Relaxed structures from a DFT study of Si on Ca's site paired with one Ca vacancy in CaSi2 (R-3m)

They can include metastable forms and reference structures, such as a clean host or a free molecule. Learned potentials proposed many of the starting structures, and made any amorphous part.

A periodic cell (Ca30Si65), relaxed in r2SCAN:
95
Lattice="0 -8.9353 10.1064 -7.7382 -4.4676 -10.1064 7.7382 -4.4676 -10.1064" pbc="T T T"
Ca 0.001 -8.933 -17.778
Si -0.013 -11.182 -15.63
Si -1.938 -7.821 -15.628
Si 1.933 -7.823 -15.623
Si 0.002 -8.943 -14.669
Ca 0.019 -11.222 -12.527
Ca -1.941 -7.823 -12.523
Ca 1.936 -7.825 -12.526
Si 0.057 -13.428 -10.552
Si -1.923 -10.07 -10.505
Si 1.936 -10.06 -10.514
Si -3.878 -6.683 -10.505
Si -0.001 -6.703 -10.505
Si 3.87 -6.703 -10.501
Si 0.007 -15.633 -9.693
Si -1.904 -12.315 -9.712
Si 1.955 -12.292 -9.697
Si -3.867 -8.935 -9.733
Si 0.004 -8.939 -9.698
Si 3.873 -8.945 -9.711
Si -1.935 -5.58 -9.698
Si 1.933 -5.586 -9.69
Si 5.817 -5.596 -9.702
Si -5.813 -5.545 -9.712
Ca -3.874 -11.191 -7.756
Ca -5.824 -7.812 -7.756
Ca -1.932 -14.521 -7.671
Ca 1.945 -14.515 -7.666
Ca 0.008 -11.182 -7.677
Ca 3.936 -11.172 -7.663
Ca 5.832 -7.883 -7.674
Ca -1.941 -7.823 -7.686
Ca 1.947 -7.827 -7.674
Ca -3.875 -4.455 -7.677
Ca -0.001 -4.454 -7.673
Ca 3.872 -4.467 -7.676
Si -5.829 -10.067 -5.757
Si -3.886 -13.409 -5.523
Si -0.004 -13.403 -5.517
Si 3.875 -13.4 -5.501
Si -1.953 -10.051 -5.527
Si 1.935 -10.059 -5.518
Si 5.774 -10.028 -5.516
Si -3.876 -6.72 -5.527
Si 0.001 -6.701 -5.535
Si 3.87 -6.702 -5.527
Si 1.935 -3.351 -5.527
Si -1.94 -3.347 -5.518
Si -1.94 -14.515 -4.563
Si 1.933 -14.521 -4.567
Si -0.014 -11.17 -4.566
Si -3.939 -11.147 -4.646
Si -5.819 -7.89 -4.646
Si -1.933 -7.819 -4.586
Si 1.932 -7.821 -4.577
Si 5.794 -7.81 -4.558
Si -3.876 -4.481 -4.566
Si -0.003 -4.47 -4.577
Si 3.867 -4.47 -4.575
Si 3.866 -11.172 -4.536
Si -5.854 -10.082 -3.204
Ca -3.905 -13.361 -2.421
Ca -0.004 -13.4 -2.419
Ca 3.869 -13.403 -2.408
Ca -1.986 -10.039 -2.425
Ca 1.928 -10.046 -2.414
Ca 5.873 -10.043 -2.426
Ca -3.884 -6.754 -2.425
Ca -0.003 -6.704 -2.431
Ca 3.865 -6.699 -2.424
Ca -1.932 -3.361 -2.414
Ca 1.935 -3.356 -2.424
Si -3.893 -8.95 -0.46
Si -1.94 -12.283 -0.408
Si 1.934 -12.286 -0.395
Si 5.807 -12.285 -0.398
Si -5.796 -12.225 -0.446
Si -0.014 -8.93 -0.414
Si 3.87 -8.923 -0.425
Si -1.936 -5.601 -0.414
Si 1.93 -5.588 -0.418
Si 0.011 -2.241 -0.425
Si -0.005 -11.162 0.396
Si 3.867 -11.153 0.405
Si -3.863 -11.15 0.409
Si -1.933 -7.818 0.424
Si 1.904 -7.806 0.427
Si -0.004 -4.502 0.427
Ca -1.903 -9.993 2.444
Ca 1.894 -9.997 2.432
Si 0.007 -8.975 4.59
Si 0.031 -6.685 5.325
Si 1.938 -10.066 5.548
Si -1.938 -10.055 5.571
Ca 0.044 -8.881 7.68

A periodic cell (Ca30Si65), relaxed in r2SCAN:
95
Lattice="0 -8.9353 10.1064 -7.7382 -4.4676 -10.1064 7.7382 -4.4676 -10.1064" pbc="T T T"
Ca 0.011 -8.947 -17.748
Si 0.063 -11.217 -15.553
Si -1.93 -7.825 -15.607
Si 1.94 -7.823 -15.633
Si 0.019 -8.949 -14.652
Ca 0.12 -11.246 -12.498
Ca 1.982 -7.876 -12.53
Ca -1.924 -7.829 -12.51
Si 0.021 -13.437 -10.53
Si -1.899 -10.075 -10.498
Si 1.972 -10.061 -10.532
Si -3.877 -6.688 -10.502
Si 0.013 -6.712 -10.5
Si 3.878 -6.704 -10.496
Si -0.008 -15.647 -9.683
Si -1.92 -12.309 -9.679
Si 1.929 -12.293 -9.718
Si -3.853 -8.94 -9.725
Si 0.025 -8.944 -9.669
Si 3.882 -8.936 -9.686
Si -5.814 -5.566 -9.686
Si -1.929 -5.562 -9.721
Si 1.941 -5.58 -9.696
Si 5.81 -5.587 -9.679
Ca 1.922 -14.523 -7.675
Ca -3.874 -11.167 -7.706
Ca 0.006 -11.182 -7.676
Ca 3.85 -11.163 -7.679
Ca -5.779 -7.821 -7.7
Ca -1.929 -7.796 -7.681
Ca 1.956 -7.816 -7.671
Ca 5.821 -7.827 -7.658
Ca -3.876 -4.456 -7.686
Ca 0.013 -4.456 -7.683
Ca 3.875 -4.468 -7.658
Ca -1.934 -14.512 -7.64
Si -5.864 -10.085 -5.659
Si -1.922 -10.025 -5.554
Si 0.038 -6.685 -5.554
Si -3.878 -13.351 -5.45
Si -0.002 -13.402 -5.505
Si 3.869 -13.404 -5.522
Si 1.93 -10.05 -5.52
Si 5.79 -10.058 -5.546
Si -3.818 -6.693 -5.48
Si 3.899 -6.698 -5.513
Si -1.939 -3.352 -5.547
Si 1.95 -3.338 -5.522
Si 1.935 -14.528 -4.571
Si -0.013 -11.164 -4.571
Si 3.867 -11.17 -4.572
Si -3.915 -11.04 -4.606
Si -5.679 -7.923 -4.602
Si -1.883 -7.803 -4.597
Si 1.952 -7.809 -4.577
Si 5.824 -7.834 -4.56
Si -3.864 -4.465 -4.57
Si 0.005 -4.455 -4.593
Si 3.873 -4.467 -4.556
Si -1.936 -14.515 -4.538
Si -5.359 -9.728 -2.883
Ca -1.951 -9.963 -2.464
Ca -3.91 -13.355 -2.392
Ca 0 -13.401 -2.415
Ca 3.875 -13.412 -2.428
Ca 5.88 -10.061 -2.434
Ca 1.93 -10.037 -2.421
Ca -0.056 -6.694 -2.446
Ca 3.887 -6.706 -2.417
Ca -1.964 -3.403 -2.436
Ca 1.926 -3.344 -2.427
Si -4.064 -8.972 -0.706
Si -1.975 -5.616 -0.453
Si -5.818 -12.252 -0.432
Si -1.945 -12.254 -0.429
Si 1.941 -12.28 -0.404
Si 5.796 -12.29 -0.392
Si -0.032 -8.924 -0.404
Si 3.88 -8.941 -0.399
Si 1.923 -5.582 -0.408
Si -0.004 -2.242 -0.395
Si -2.076 -7.884 0.261
Si 0 -11.161 0.394
Si 3.87 -11.166 0.427
Si -3.894 -11.121 0.357
Si 1.923 -7.822 0.386
Si -0.027 -4.489 0.413
Ca -0.08 -6.75 2.347
Ca -1.941 -10.063 2.416
Ca 1.932 -10.039 2.439
Si -0.012 -8.941 4.555
Si -1.931 -10.061 5.524
Si 1.922 -10.039 5.538
Si -0.007 -6.706 5.486
Ca 0.021 -8.879 7.671

A periodic cell (Ca30Si65), relaxed in r2SCAN:
95
Lattice="0 -8.9353 10.1064 -7.7382 -4.4676 -10.1064 7.7382 -4.4676 -10.1064" pbc="T T T"
Ca 0.003 -8.928 -17.774
Si -0.016 -11.179 -15.659
Si -1.937 -7.824 -15.616
Si 1.932 -7.824 -15.613
Si 0.005 -8.957 -14.666
Ca -0.025 -11.309 -12.553
Ca -1.937 -7.844 -12.518
Ca 1.935 -7.831 -12.518
Si 0.053 -13.511 -10.67
Si -1.918 -10.09 -10.503
Si 1.918 -10.085 -10.519
Si -3.871 -6.692 -10.507
Si -0.003 -6.706 -10.505
Si 3.875 -6.691 -10.5
Si 0.002 -15.645 -9.683
Si -1.855 -12.349 -9.747
Si 1.903 -12.324 -9.701
Si -3.855 -8.942 -9.723
Si 0.001 -8.946 -9.702
Si 3.854 -8.945 -9.716
Si -1.935 -5.583 -9.695
Si 1.932 -5.586 -9.693
Si 5.801 -5.565 -9.667
Si -5.795 -5.534 -9.715
Ca -3.805 -11.206 -7.757
Ca -5.794 -7.774 -7.755
Ca -1.924 -14.532 -7.665
Ca 1.932 -14.528 -7.667
Ca 0.003 -11.183 -7.673
Ca 3.865 -11.179 -7.672
Ca -1.932 -7.823 -7.677
Ca 1.927 -7.819 -7.678
Ca 5.792 -7.835 -7.678
Ca -3.869 -4.455 -7.664
Ca 0.001 -4.466 -7.664
Ca 3.865 -4.46 -7.667
Si -5.782 -10.047 -5.742
Si -3.877 -13.411 -5.52
Si -0.002 -13.404 -5.504
Si 3.866 -13.4 -5.527
Si -1.944 -10.051 -5.514
Si 1.93 -10.054 -5.536
Si -3.865 -6.709 -5.517
Si 0 -6.7 -5.522
Si 3.856 -6.694 -5.546
Si -1.929 -3.342 -5.51
Si 1.929 -3.349 -5.514
Si 5.792 -10.035 -5.45
Si -5.819 -7.875 -4.658
Si 1.942 -14.522 -4.564
Si -0.002 -11.165 -4.557
Si 3.859 -11.177 -4.559
Si -3.93 -11.149 -4.64
Si -1.932 -7.819 -4.572
Si 1.934 -7.823 -4.581
Si 5.788 -7.798 -4.586
Si -3.869 -4.469 -4.554
Si -0.003 -4.468 -4.561
Si 3.861 -4.473 -4.568
Si -1.937 -14.519 -4.55
Si -5.897 -10.084 -3.152
Ca -3.913 -13.361 -2.417
Ca 0.007 -13.398 -2.413
Ca 3.898 -13.34 -2.419
Ca 1.999 -10.053 -2.421
Ca -1.981 -10.04 -2.412
Ca -3.894 -6.756 -2.422
Ca 3.907 -6.763 -2.434
Ca 0.006 -6.708 -2.424
Ca -1.928 -3.336 -2.413
Ca 1.929 -3.346 -2.415
Si -1.937 -12.287 -0.406
Si 1.937 -12.282 -0.383
Si 5.799 -12.254 -0.419
Si -5.799 -12.219 -0.445
Si -3.919 -8.959 -0.444
Si 3.915 -8.955 -0.429
Si 0.004 -8.934 -0.395
Si -1.942 -5.597 -0.405
Si 1.944 -5.6 -0.405
Si 0.001 -2.188 -0.405
Si -3.865 -11.163 0.411
Si -0.006 -11.168 0.413
Si 3.871 -11.164 0.429
Si -1.966 -7.841 0.396
Si 1.958 -7.835 0.418
Si 0 -4.45 0.37
Ca 1.935 -10.052 2.438
Ca -1.94 -10.047 2.441
Ca -0.039 -6.703 2.356
Si 0.016 -8.909 4.593
Si 0.061 -6.626 5.435
Si -1.931 -10.028 5.547
Si 1.927 -10.049 5.541
Ca 0.002 -8.778 7.683

A periodic cell (Ca30Si65), relaxed in r2SCAN:
95
Lattice="0 -8.9353 10.1064 -7.7382 -4.4676 -10.1064 7.7382 -4.4676 -10.1064" pbc="T T T"
Ca -0.006 -8.935 -17.794
Si -0.009 -11.161 -15.66
Si -1.938 -7.821 -15.644
Si 1.932 -7.822 -15.642
Si -0.006 -8.94 -14.692
Ca 0.035 -11.23 -12.544
Ca -1.942 -7.824 -12.542
Ca 1.93 -7.837 -12.545
Si 0.025 -13.421 -10.539
Si -1.937 -10.073 -10.517
Si 1.934 -10.065 -10.508
Si -3.888 -6.695 -10.517
Si -0.003 -6.704 -10.528
Si 3.864 -6.711 -10.521
Si -0.002 -15.639 -9.694
Si -1.94 -12.303 -9.687
Si 1.943 -12.297 -9.698
Si -3.878 -8.941 -9.714
Si -0.006 -8.94 -9.717
Si 3.868 -8.944 -9.704
Si -5.82 -5.582 -9.687
Si -1.941 -5.588 -9.717
Si 1.93 -5.588 -9.713
Si 5.807 -5.608 -9.713
Ca -1.936 -14.526 -7.688
Ca 1.932 -14.522 -7.68
Ca -3.944 -11.183 -7.685
Ca 0.001 -11.18 -7.698
Ca 3.915 -11.187 -7.687
Ca -5.853 -7.877 -7.685
Ca 5.833 -7.865 -7.691
Ca -1.941 -7.823 -7.704
Ca 1.933 -7.826 -7.692
Ca -3.877 -4.462 -7.698
Ca -0.007 -4.466 -7.692
Ca 3.87 -4.468 -7.695
Si -3.865 -13.416 -5.553
Si -1.937 -10.054 -5.576
Si -3.871 -6.704 -5.576
Si -0.003 -13.405 -5.535
Si 3.862 -13.408 -5.526
Si 1.944 -10.056 -5.546
Si 5.868 -10.079 -5.466
Si -0.004 -6.705 -5.545
Si 3.869 -6.711 -5.549
Si -1.933 -3.342 -5.546
Si 1.927 -3.348 -5.549
Si -5.839 -10.073 -5.33
Si -1.941 -14.524 -4.585
Si 1.927 -14.525 -4.577
Si -3.844 -11.198 -4.596
Si -0.006 -11.167 -4.594
Si 3.883 -11.176 -4.585
Si -5.815 -7.784 -4.596
Si -1.946 -7.826 -4.611
Si 1.933 -7.823 -4.595
Si 5.815 -7.817 -4.589
Si -3.869 -4.475 -4.594
Si -0.004 -4.468 -4.595
Si 3.867 -4.47 -4.59
Ca -0.018 -13.399 -2.439
Ca 3.87 -13.403 -2.426
Ca -3.903 -13.344 -2.438
Ca -2.007 -10.054 -2.449
Ca 1.921 -10.045 -2.435
Ca 5.803 -10.036 -2.356
Ca -3.906 -6.765 -2.449
Ca -0.016 -6.711 -2.446
Ca 3.861 -6.705 -2.44
Ca -1.934 -3.367 -2.435
Ca 1.928 -3.358 -2.44
Si -5.805 -12.257 -0.432
Si -1.945 -12.281 -0.401
Si 1.924 -12.287 -0.414
Si 5.795 -12.292 -0.378
Si -3.875 -8.94 -0.43
Si -0.026 -8.935 -0.414
Si 3.834 -8.911 -0.4
Si -1.946 -5.608 -0.414
Si 1.921 -5.593 -0.418
Si 0.004 -2.278 -0.4
Si -3.873 -11.157 0.409
Si -0.007 -11.167 0.402
Si 3.851 -11.156 0.394
Si 1.872 -7.798 0.441
Si -0.013 -4.533 0.441
Si -1.916 -7.809 0.454
Ca -1.926 -10.005 2.419
Ca 1.909 -10.004 2.415
Si 0.047 -6.675 3.199
Si 0.01 -8.867 4.64
Si -1.933 -10.039 5.522
Si 1.942 -10.044 5.518
Si 0.02 -6.691 5.751
Ca 0.015 -8.946 7.75

A periodic cell (Ca30Si65), relaxed in r2SCAN:
95
Lattice="0 -8.9353 10.1064 -7.7382 -4.4676 -10.1064 7.7382 -4.4676 -10.1064" pbc="T T T"
Ca 0.041 -8.99 -17.766
Si -0.031 -11.153 -15.619
Si -1.924 -7.814 -15.621
Si 1.939 -7.823 -15.604
Si 0.005 -8.93 -14.639
Ca 0.032 -11.233 -12.53
Ca -1.939 -7.814 -12.517
Ca 1.94 -7.817 -12.511
Si 0.054 -13.438 -10.549
Si -1.94 -10.057 -10.528
Si 1.94 -10.054 -10.501
Si -3.877 -6.69 -10.518
Si 0.004 -6.7 -10.498
Si 3.875 -6.7 -10.498
Si 0.02 -15.65 -9.694
Si -1.891 -12.296 -9.708
Si 1.939 -12.292 -9.69
Si -3.89 -8.913 -9.676
Si -0.011 -8.94 -9.698
Si 3.891 -8.939 -9.698
Si -5.799 -5.584 -9.68
Si -1.939 -5.582 -9.707
Si 1.939 -5.581 -9.687
Si 5.818 -5.582 -9.707
Ca -3.848 -11.152 -7.753
Ca -1.915 -14.519 -7.674
Ca 1.94 -14.529 -7.662
Ca 0.006 -11.17 -7.668
Ca 3.872 -11.169 -7.668
Ca -1.998 -7.809 -7.671
Ca 1.94 -7.819 -7.673
Ca 5.879 -7.809 -7.671
Ca -3.9 -4.523 -7.659
Ca -0.008 -4.472 -7.67
Ca 3.887 -4.473 -7.67
Si -5.799 -10.022 -5.753
Si -3.875 -13.385 -5.524
Si 0.003 -13.398 -5.514
Si 3.877 -13.398 -5.514
Si -1.933 -10.033 -5.52
Si 1.939 -10.046 -5.518
Si 5.812 -10.033 -5.52
Si -3.827 -6.686 -5.512
Si 0.006 -6.7 -5.523
Si 3.874 -6.701 -5.523
Si 1.94 -3.35 -5.532
Si -1.936 -3.346 -5.515
Si -5.798 -7.852 -4.778
Si -1.937 -14.506 -4.563
Si 1.94 -14.516 -4.563
Si -0.003 -11.166 -4.559
Si 3.881 -11.165 -4.56
Si -3.919 -11.118 -4.643
Si -1.916 -7.813 -4.555
Si 1.94 -7.814 -4.571
Si 5.797 -7.813 -4.555
Si 0.004 -4.462 -4.573
Si 3.874 -4.463 -4.574
Si -3.864 -4.462 -4.533
Si -5.799 -9.992 -3.201
Ca -3.901 -13.362 -2.422
Ca 0 -13.4 -2.416
Ca 3.88 -13.399 -2.416
Ca -1.984 -10.041 -2.417
Ca 1.939 -10.043 -2.414
Ca 5.863 -10.041 -2.418
Ca -3.89 -6.765 -2.423
Ca 0.01 -6.697 -2.421
Ca 3.87 -6.698 -2.421
Ca -1.92 -3.347 -2.41
Ca 1.94 -3.345 -2.428
Si -5.799 -12.257 -0.457
Si -1.935 -12.282 -0.404
Si 1.94 -12.284 -0.396
Si 5.815 -12.282 -0.404
Si -3.914 -8.971 -0.442
Si -0.016 -8.935 -0.396
Si 3.895 -8.935 -0.396
Si -1.918 -5.59 -0.422
Si 1.94 -5.577 -0.414
Si 0.017 -2.223 -0.411
Si -3.878 -11.183 0.412
Si 0.001 -11.169 0.412
Si 3.879 -11.17 0.412
Si -1.969 -7.829 0.398
Si 1.94 -7.819 0.376
Si 0.032 -4.446 0.43
Ca -1.944 -10.052 2.433
Ca 1.94 -10.043 2.423
Ca -0.011 -6.686 2.353
Si 0.017 -8.919 4.582
Si 1.94 -10.051 5.523
Si -1.922 -10.038 5.544
Si 0.059 -6.651 5.463
Ca 0.043 -8.895 7.685

A periodic cell (Ca30Si65), relaxed in r2SCAN:
95
Lattice="0 -8.9353 10.1064 -7.7382 -4.4676 -10.1064 7.7382 -4.4676 -10.1064" pbc="T T T"
Ca 0 -8.922 -17.763
Si -0.015 -11.16 -15.557
Si -1.945 -7.817 -15.616
Si 1.936 -7.816 -15.648
Si 0.003 -8.915 -14.66
Ca 0.094 -11.223 -12.498
Ca 1.977 -7.877 -12.537
Ca -1.937 -7.819 -12.518
Si 0.018 -13.42 -10.53
Si -1.912 -10.065 -10.5
Si 1.959 -10.059 -10.53
Si -3.888 -6.685 -10.508
Si 0.008 -6.715 -10.499
Si 3.866 -6.698 -10.494
Si -0.008 -15.634 -9.68
Si -1.921 -12.294 -9.666
Si 1.931 -12.283 -9.71
Si -3.864 -8.937 -9.714
Si 0.014 -8.943 -9.666
Si 3.863 -8.928 -9.679
Si -5.817 -5.55 -9.692
Si -1.938 -5.584 -9.705
Si 1.93 -5.582 -9.684
Si 5.801 -5.582 -9.68
Ca -1.938 -14.514 -7.652
Ca 1.919 -14.516 -7.674
Ca -3.876 -11.164 -7.664
Ca 0.016 -11.178 -7.671
Ca 3.859 -11.156 -7.673
Ca -5.799 -7.82 -7.722
Ca -1.942 -7.814 -7.664
Ca 1.928 -7.817 -7.652
Ca 5.793 -7.824 -7.657
Ca -0.009 -4.464 -7.668
Ca 3.864 -4.464 -7.654
Ca -3.877 -4.416 -7.721
Si -5.846 -10.085 -5.571
Si -3.861 -6.647 -5.57
Si -3.884 -13.368 -5.475
Si 0 -13.416 -5.515
Si 3.867 -13.401 -5.525
Si -1.902 -10.071 -5.544
Si 5.803 -10.054 -5.542
Si 1.946 -10.044 -5.515
Si -0.037 -6.706 -5.475
Si 3.863 -6.692 -5.509
Si -1.945 -3.343 -5.55
Si 1.93 -3.348 -5.525
Si -5.759 -7.844 -4.693
Si -1.95 -14.512 -4.559
Si 1.936 -14.531 -4.576
Si 0.029 -11.185 -4.578
Si 3.88 -11.164 -4.576
Si 1.92 -7.808 -4.559
Si 5.788 -7.83 -4.553
Si -3.873 -4.457 -4.582
Si -0.013 -4.459 -4.584
Si 3.86 -4.462 -4.557
Si -3.877 -11.037 -4.532
Si -2.053 -7.877 -4.531
Si -4.181 -8.756 -3.192
Ca 0.005 -13.425 -2.421
Ca 3.877 -13.407 -2.43
Ca -3.911 -13.342 -2.42
Ca -1.829 -10.112 -2.447
Ca 5.877 -10.058 -2.431
Ca 1.957 -10.045 -2.421
Ca -0.073 -6.695 -2.42
Ca 3.87 -6.698 -2.411
Ca -1.973 -3.39 -2.443
Ca 1.913 -3.338 -2.432
Si -3.983 -8.869 -0.666
Si -1.947 -12.284 -0.405
Si 1.936 -12.286 -0.402
Si 5.8 -12.284 -0.388
Si -5.821 -12.24 -0.45
Si -0.008 -8.924 -0.405
Si 3.885 -8.935 -0.393
Si -1.982 -5.591 -0.449
Si 1.912 -5.576 -0.402
Si -0.01 -2.228 -0.4
Si -3.89 -11.078 0.293
Si -2.024 -7.846 0.293
Si -0.003 -11.167 0.398
Si 3.865 -11.166 0.422
Si 1.934 -7.815 0.402
Si -0.036 -4.472 0.415
Ca -1.934 -10.052 2.421
Ca 1.927 -10.046 2.439
Ca -0.048 -6.721 2.385
Si -0.011 -8.929 4.556
Si -1.931 -10.054 5.518
Si 1.921 -10.045 5.522
Si -0.01 -6.703 5.525
Ca 0.016 -8.882 7.663

A periodic cell (Ca30Si65), relaxed in r2SCAN:
95
Lattice="0 -8.9353 10.1064 -7.7382 -4.4676 -10.1064 7.7382 -4.4676 -10.1064" pbc="T T T"
Ca 0.011 -8.927 -17.774
Si -0.016 -11.168 -15.552
Si -1.93 -7.813 -15.639
Si 1.935 -7.816 -15.63
Si 0.006 -8.922 -14.662
Ca -1.896 -7.873 -12.524
Ca 1.9 -7.874 -12.522
Si 0.126 -13.394 -10.668
Si -1.89 -10.081 -10.532
Si 1.909 -10.062 -10.522
Si -3.863 -6.705 -10.498
Si 0.002 -6.704 -10.486
Si 3.868 -6.711 -10.497
Si 0.022 -15.59 -9.698
Si -1.835 -12.322 -9.744
Si 1.948 -12.282 -9.68
Si -3.838 -8.946 -9.684
Si 0.001 -8.938 -9.674
Si 3.855 -8.941 -9.663
Si -1.934 -5.579 -9.69
Si 1.94 -5.58 -9.69
Si 5.809 -5.566 -9.712
Si -5.795 -5.546 -9.706
Ca -3.8 -11.205 -7.752
Ca -1.917 -14.515 -7.67
Ca 1.945 -14.512 -7.663
Ca 0.02 -11.171 -7.661
Ca 3.869 -11.175 -7.664
Ca -5.817 -7.783 -7.745
Ca -1.93 -7.817 -7.665
Ca 1.931 -7.817 -7.663
Ca 5.816 -7.799 -7.674
Ca -3.872 -4.464 -7.662
Ca 0.004 -4.468 -7.66
Ca 3.87 -4.459 -7.674
Si -5.793 -10.072 -5.737
Si -3.87 -13.394 -5.509
Si 0.004 -13.399 -5.501
Si 3.877 -13.397 -5.503
Si -1.927 -10.04 -5.516
Si 1.944 -10.046 -5.506
Si 5.809 -10.032 -5.548
Si -3.88 -6.727 -5.509
Si -0.001 -6.696 -5.511
Si 3.86 -6.692 -5.542
Si -1.934 -3.359 -5.507
Si 1.938 -3.35 -5.519
Si -5.834 -7.908 -4.666
Si -1.934 -14.519 -4.554
Si 1.944 -14.524 -4.56
Si 3.895 -11.162 -4.556
Si -3.913 -11.126 -4.635
Si -1.937 -7.812 -4.562
Si 1.94 -7.807 -4.564
Si 5.781 -7.814 -4.582
Si -3.883 -4.48 -4.556
Si 0.004 -4.464 -4.557
Si 3.878 -4.463 -4.577
Si 0.003 -11.166 -4.547
Si -5.822 -9.953 -3.144
Ca -3.898 -13.368 -2.409
Ca 0.004 -13.41 -2.409
Ca 3.885 -13.396 -2.408
Ca -1.988 -10.035 -2.413
Ca 1.96 -10.036 -2.408
Ca 5.916 -9.959 -2.443
Ca -3.999 -6.78 -2.419
Ca -0.003 -6.699 -2.412
Ca 3.945 -6.702 -2.431
Ca -1.939 -3.362 -2.409
Ca 1.948 -3.351 -2.42
Si -1.93 -12.283 -0.402
Si 1.942 -12.28 -0.395
Si 5.828 -12.254 -0.41
Si -5.804 -12.23 -0.44
Si -3.92 -8.971 -0.441
Si -0.005 -8.937 -0.397
Si 3.915 -8.929 -0.393
Si -1.969 -5.607 -0.401
Si 1.957 -5.584 -0.401
Si 0.011 -2.22 -0.401
Si -3.868 -11.174 0.415
Si 0.003 -11.168 0.416
Si 3.883 -11.163 0.408
Si -1.969 -7.85 0.395
Si 1.952 -7.826 0.387
Si -0.011 -4.475 0.374
Ca -1.941 -10.057 2.446
Ca 1.944 -10.051 2.434
Ca -0.029 -6.73 2.356
Si 0.013 -8.933 4.594
Si 1.94 -10.053 5.538
Si 0.046 -6.658 5.453
Si -1.929 -10.05 5.556
Ca 0.04 -8.885 7.688

A periodic cell (Ca30Si65), relaxed in r2SCAN:
95
Lattice="0 -8.9353 10.1064 -7.7382 -4.4676 -10.1064 7.7382 -4.4676 -10.1064" pbc="T T T"
Ca 0.011 -8.978 -17.713
Si -1.933 -7.818 -15.612
Si 1.926 -7.82 -15.622
Si 0.044 -11.206 -15.463
Si 0.006 -8.931 -14.629
Ca -0.298 -13.654 -12.953
Ca -1.904 -7.874 -12.506
Ca 1.913 -7.856 -12.522
Si 1.903 -10.08 -10.566
Si -1.89 -10.092 -10.533
Si -3.874 -6.703 -10.49
Si 0.004 -6.703 -10.489
Si 3.881 -6.692 -10.509
Si -0.004 -13.394 -10.162
Si 1.975 -12.269 -9.651
Si -3.834 -8.944 -9.688
Si 0.01 -8.948 -9.693
Si 3.849 -8.939 -9.707
Si -5.812 -5.575 -9.668
Si -1.935 -5.569 -9.704
Si 1.943 -5.577 -9.7
Si 5.811 -5.55 -9.684
Si -0.008 -15.677 -9.592
Si -1.971 -12.266 -9.594
Ca -3.89 -11.149 -7.681
Ca 3.878 -11.147 -7.673
Ca -5.801 -7.833 -7.714
Ca -1.913 -7.811 -7.686
Ca 1.93 -7.817 -7.692
Ca 5.818 -7.826 -7.711
Ca -3.883 -4.462 -7.678
Ca 0.01 -4.459 -7.675
Ca 3.875 -4.446 -7.673
Ca -1.93 -14.498 -7.611
Ca 1.919 -14.523 -7.647
Ca 0.001 -11.182 -7.65
Si -5.877 -10.108 -5.639
Si 5.772 -10.066 -5.582
Si 3.844 -6.672 -5.576
Si -0.003 -13.405 -5.482
Si 3.863 -13.403 -5.547
Si 1.934 -10.053 -5.543
Si -1.904 -10.023 -5.527
Si -3.836 -6.692 -5.55
Si 0.024 -6.681 -5.534
Si -1.942 -3.363 -5.532
Si 1.95 -3.339 -5.519
Si -3.878 -13.348 -5.42
Si 5.736 -7.815 -4.675
Si 1.95 -14.524 -4.562
Si 0.013 -11.16 -4.558
Si 3.871 -11.171 -4.595
Si -3.897 -11.022 -4.601
Si -5.689 -7.937 -4.625
Si -1.907 -7.792 -4.587
Si 1.947 -7.817 -4.591
Si -3.878 -4.469 -4.575
Si 0.007 -4.453 -4.577
Si 3.873 -4.468 -4.566
Si -1.941 -14.521 -4.518
Si -5.066 -9.658 -2.881
Ca -1.902 -10.005 -2.453
Ca -3.894 -6.702 -2.459
Ca -3.922 -13.374 -2.369
Ca 0.016 -13.404 -2.409
Ca 3.911 -13.337 -2.44
Ca 2.025 -10.044 -2.439
Ca 3.977 -6.76 -2.447
Ca 0.025 -6.69 -2.435
Ca -1.932 -3.342 -2.432
Ca 1.937 -3.347 -2.42
Si -4.044 -9.034 -0.581
Si -5.844 -12.267 -0.421
Si -1.935 -12.274 -0.43
Si 1.95 -12.274 -0.399
Si 5.813 -12.228 -0.427
Si 3.927 -8.954 -0.431
Si 0.012 -8.933 -0.426
Si -1.955 -5.597 -0.424
Si 1.972 -5.596 -0.411
Si -0.002 -2.207 -0.409
Si -2.041 -7.891 0.245
Si -3.897 -11.184 0.374
Si 0.003 -11.164 0.393
Si 3.882 -11.156 0.434
Si 1.959 -7.835 0.397
Si 0.002 -4.476 0.351
Ca -0.07 -6.752 2.302
Ca -1.959 -10.085 2.401
Ca 1.945 -10.051 2.429
Si -0.022 -9.019 4.496
Si -0.054 -6.808 5.363
Si -1.95 -10.064 5.51
Si 1.916 -10.043 5.541
Ca -0.013 -8.817 7.639
